Relaxed structures: P63/mmc CrSb(0001) on P63mc AlN(11-20)

7 cells of CrSb(0001) on 4 of AlN(11-20), with [1-540] along [1-100]; the film is strained by +4.3% and −2.4% in the plane and −1.0% along its normal. The learned potential PET-MAD placed the film on the substrate, for up to three pairs of terminations. DFT then relaxed up to 6 Å on each side of the interface, with the rest of the substrate held and the rest of the film rigid, and the same atoms of each slab alone.

The strained slab of P63/mmc CrSb(0001) alone (35 Cr and 35 Sb atoms), relaxed in r2SCAN+rVV10:
70
Lattice="0 10.7442 0 -9.9436 -5.3721 0 0 0 25.6" pbc="T T F"
Cr -9.309 -4.529 6.716
Cr -7.889 -0.692 6.716
Cr -3.627 0.076 6.716
Cr -6.468 3.145 6.716
Cr -2.207 3.913 6.716
Cr -5.048 6.983 6.716
Cr -0.786 7.75 6.716
Sb -7.378 -3.062 7.966
Sb -5.958 0.775 7.966
Sb -1.697 1.543 7.966
Sb -8.799 3.845 7.966
Sb -4.537 4.612 7.966
Sb -0.276 5.38 7.966
Sb -3.117 8.45 7.966
Cr -9.304 -4.551 9.381
Cr -7.883 -0.713 9.381
Cr -3.622 0.054 9.381
Cr -6.463 3.124 9.381
Cr -2.201 3.891 9.381
Cr -5.042 6.961 9.381
Cr -0.781 7.728 9.381
Sb -9.803 -2.207 10.731
Sb -5.541 -1.44 10.731
Sb -1.28 -0.672 10.731
Sb -8.382 1.63 10.731
Sb -4.121 2.397 10.731
Sb -6.962 5.467 10.731
Sb -2.7 6.235 10.731
Cr -9.295 -4.561 12.12
Cr -7.875 -0.724 12.12
Cr -3.613 0.044 12.12
Cr -6.454 3.114 12.12
Cr -2.193 3.881 12.12
Cr -5.034 6.951 12.12
Cr -0.772 7.718 12.12
Sb -7.401 -3.026 13.481
Sb -5.981 0.811 13.481
Sb -1.719 1.579 13.481
Sb -8.822 3.881 13.481
Sb -4.56 4.648 13.481
Sb -0.299 5.416 13.481
Sb -3.14 8.486 13.481
Cr -9.295 -4.561 14.841
Cr -7.875 -0.724 14.841
Cr -3.613 0.044 14.841
Cr -6.454 3.114 14.841
Cr -2.193 3.881 14.841
Cr -5.034 6.951 14.841
Cr -0.772 7.718 14.841
Sb -9.769 -2.259 16.202
Sb -5.507 -1.491 16.202
Sb -8.348 1.579 16.202
Sb -4.087 2.346 16.202
Sb -6.928 5.416 16.202
Sb -2.666 6.183 16.202
Sb -1.246 10.021 16.202
Cr -9.295 -4.561 17.563
Cr -7.875 -0.724 17.563
Cr -3.613 0.044 17.563
Cr -6.454 3.114 17.563
Cr -2.193 3.881 17.563
Cr -5.034 6.951 17.563
Cr -0.772 7.718 17.563
Sb -7.401 -3.026 18.924
Sb -5.981 0.811 18.924
Sb -1.719 1.579 18.924
Sb -8.822 3.881 18.924
Sb -4.56 4.648 18.924
Sb -0.299 5.416 18.924
Sb -3.14 8.486 18.924
